Relaxed structures: YCo3O6

In YCo3O6, one Co atom in 9 (site 1 of 2) was replaced by Mn, Cd or Ir. All runs used one cell of 30 atoms, in which the atoms and the lattice relaxed.

YCo3O6 (C2/m), relaxed in r2SCAN:
{"group": "C2/m", "cell": {"a": 4.88, "b": 8.45, "c": 5.454, "beta": 107.33}, "sites": [["Co", "2d", 0, 0.5, 0.5], ["Co", "4h", 0, 0.1682, 0.5], ["O", "4i", 0.228, 0, 0.6909], ["O", "8j", 0.232, 0.3345, 0.6927], ["Y", "2a", 0, 0, 0]]}

YCo3O6 (C2/m), relaxed in PBEsol:
{"group": "C2/m", "cell": {"a": 4.893, "b": 8.465, "c": 5.353, "beta": 107.66}, "sites": [["Co", "2d", 0, 0.5, 0.5], ["Co", "4h", 0, 0.1676, 0.5], ["O", "4i", 0.2293, 0, 0.6905], ["O", "8j", 0.2311, 0.3337, 0.6927], ["Y", "2a", 0, 0, 0]]}

YCo3O6 (C2/m), relaxed in r2SCAN+rVV10:
{"group": "C2/m", "cell": {"a": 4.868, "b": 8.425, "c": 5.431, "beta": 107.29}, "sites": [["Co", "2d", 0, 0.5, 0.5], ["Co", "4h", 0, 0.1682, 0.5], ["O", "4i", 0.2288, 0, 0.6915], ["O", "8j", 0.2317, 0.3341, 0.6937], ["Y", "2a", 0, 0, 0]]}

Mn substituting for Co (site 1 of 2) in YCo3O6 (C2/m), 1 in 9, spin-polarized, relaxed in r2SCAN:
{"group": "C2/m", "cell": {"a": 10.621, "b": 8.428, "c": 8.456, "beta": 119.8}, "sites": [["Co", "4h", 0, 0.1683, 0.5], ["Co", "4i", 0.1673, 0, 0.8314], ["Co", "8j", 0.168, 0.3322, 0.8368], ["Mn", "2d", 0, 0.5, 0.5], ["O", "4i", 0.0312, 0.5, 0.7625], ["O", "4i", 0.1379, 0, 0.5857], ["O", "4i", 0.1923, 0, 0.0738], ["O", "8j", 0.0262, 0.1658, 0.7409], ["O", "8j", 0.1461, 0.3347, 0.5962], ["O", "8j", 0.1924, 0.3341, 0.0759], ["Y", "2b", 0, 0.5, 0], ["Y", "4i", 0.1614, 0, 0.3253]]}

Mn substituting for Co (site 1 of 2) in YCo3O6 (C2/m), 1 in 9, spin-polarized, relaxed in PBEsol (doubtful):
{"group": "C2/m", "cell": {"a": 10.39, "b": 8.46, "c": 8.278, "beta": 118.66}, "sites": [["Co", "4h", 0, 0.1681, 0.5], ["Co", "4i", 0.1674, 0, 0.8326], ["Co", "8j", 0.1678, 0.3321, 0.8339], ["Mn", "2d", 0, 0.5, 0.5], ["O", "4i", 0.0269, 0.5, 0.7458], ["O", "4i", 0.1386, 0, 0.5872], ["O", "4i", 0.193, 0, 0.0758], ["O", "8j", 0.0266, 0.1662, 0.7443], ["O", "8j", 0.1436, 0.3348, 0.5896], ["O", "8j", 0.1921, 0.3339, 0.077], ["Y", "2b", 0, 0.5, 0], ["Y", "4i", 0.1611, 0, 0.3268]]}

Cd substituting for Co (site 1 of 2) in YCo3O6 (C2/m), 1 in 9, spin-polarized, relaxed in r2SCAN:
{"group": "C2/m", "cell": {"a": 10.607, "b": 8.497, "c": 8.529, "beta": 119.29}, "sites": [["Cd", "2d", 0, 0.5, 0.5], ["Co", "4h", 0, 0.1663, 0.5], ["Co", "4i", 0.167, 0, 0.8324], ["Co", "8j", 0.1722, 0.3303, 0.8376], ["O", "4i", 0.0408, 0.5, 0.7734], ["O", "4i", 0.1374, 0, 0.5877], ["O", "4i", 0.1895, 0, 0.0736], ["O", "8j", 0.0277, 0.1648, 0.7408], ["O", "8j", 0.1646, 0.3133, 0.6105], ["O", "8j", 0.1931, 0.3367, 0.0722], ["Y", "2b", 0, 0.5, 0], ["Y", "4i", 0.1651, 0, 0.3311]]}

Cd substituting for Co (site 1 of 2) in YCo3O6 (C2/m), 1 in 9, spin-polarized, relaxed in PBEsol:
{"group": "C2/m", "cell": {"a": 10.436, "b": 8.493, "c": 8.482, "beta": 118.57}, "sites": [["Cd", "2d", 0, 0.5, 0.5], ["Co", "4h", 0, 0.1663, 0.5], ["Co", "4i", 0.1673, 0, 0.832], ["Co", "8j", 0.1732, 0.3304, 0.8379], ["O", "4i", 0.0412, 0.5, 0.7727], ["O", "4i", 0.1376, 0, 0.5884], ["O", "4i", 0.1887, 0, 0.0719], ["O", "8j", 0.0288, 0.1657, 0.7411], ["O", "8j", 0.1661, 0.3118, 0.6103], ["O", "8j", 0.1928, 0.3365, 0.0725], ["Y", "2b", 0, 0.5, 0], ["Y", "4i", 0.1651, 0, 0.3307]]}

Cd substituting for Co (site 1 of 2) in YCo3O6 (C2/m), 1 in 9, spin-polarized, relaxed in r2SCAN+rVV10 (doubtful):
{"group": "C2/m", "cell": {"a": 10.575, "b": 8.514, "c": 8.533, "beta": 118.76}, "sites": [["Cd", "2d", 0, 0.5, 0.5], ["Co", "4h", 0, 0.1776, 0.5], ["Co", "4i", 0.1662, 0, 0.8312], ["Co", "8j", 0.1734, 0.33, 0.8418], ["O", "4i", 0.041, 0.5, 0.7722], ["O", "4i", 0.1388, 0, 0.5881], ["O", "4i", 0.1892, 0, 0.071], ["O", "8j", 0.0288, 0.1668, 0.7555], ["O", "8j", 0.1678, 0.3139, 0.6155], ["O", "8j", 0.1928, 0.3375, 0.0742], ["Y", "2b", 0, 0.5, 0], ["Y", "4i", 0.1568, 0, 0.317]]}

Ir substituting for Co (site 1 of 2) in YCo3O6 (C2/m), 1 in 9, relaxed in r2SCAN:
{"group": "C2/m", "cell": {"a": 10.469, "b": 8.573, "c": 8.427, "beta": 119.35}, "sites": [["Co", "4h", 0, 0.1631, 0.5], ["Co", "4i", 0.167, 0, 0.8334], ["Co", "8j", 0.1693, 0.3292, 0.8373], ["Ir", "2d", 0, 0.5, 0.5], ["O", "4i", 0.0327, 0.5, 0.7566], ["O", "4i", 0.1411, 0, 0.5898], ["O", "4i", 0.1922, 0, 0.0769], ["O", "8j", 0.025, 0.1634, 0.7419], ["O", "8j", 0.1482, 0.3226, 0.599], ["O", "8j", 0.1917, 0.3359, 0.0754], ["Y", "2b", 0, 0.5, 0], ["Y", "4i", 0.1674, 0, 0.3324]]}

Ir substituting for Co (site 1 of 2) in YCo3O6 (C2/m), 1 in 9, relaxed in PBEsol:
{"group": "C2/m", "cell": {"a": 10.265, "b": 8.588, "c": 8.368, "beta": 118.45}, "sites": [["Co", "4h", 0, 0.1625, 0.5], ["Co", "4i", 0.1675, 0, 0.8333], ["Co", "8j", 0.1695, 0.3298, 0.8374], ["Ir", "2d", 0, 0.5, 0.5], ["O", "4i", 0.0322, 0.5, 0.7551], ["O", "4i", 0.1416, 0, 0.5906], ["O", "4i", 0.1919, 0, 0.0753], ["O", "8j", 0.0259, 0.164, 0.7428], ["O", "8j", 0.1477, 0.3226, 0.5978], ["O", "8j", 0.192, 0.3352, 0.0761], ["Y", "2b", 0, 0.5, 0], ["Y", "4i", 0.1665, 0, 0.3311]]}

Ir substituting for Co (site 1 of 2) in YCo3O6 (C2/m), 1 in 9, relaxed in r2SCAN+rVV10:
{"group": "C2/m", "cell": {"a": 10.426, "b": 8.551, "c": 8.4, "beta": 119.31}, "sites": [["Co", "4h", 0, 0.1631, 0.5], ["Co", "4i", 0.167, 0, 0.8334], ["Co", "8j", 0.1693, 0.3292, 0.8373], ["Ir", "2d", 0, 0.5, 0.5], ["O", "4i", 0.032, 0.5, 0.7563], ["O", "4i", 0.1419, 0, 0.5902], ["O", "4i", 0.1916, 0, 0.0764], ["O", "8j", 0.0247, 0.1638, 0.7423], ["O", "8j", 0.1485, 0.3221, 0.5985], ["O", "8j", 0.1914, 0.3355, 0.0757], ["Y", "2b", 0, 0.5, 0], ["Y", "4i", 0.1674, 0, 0.3324]]}
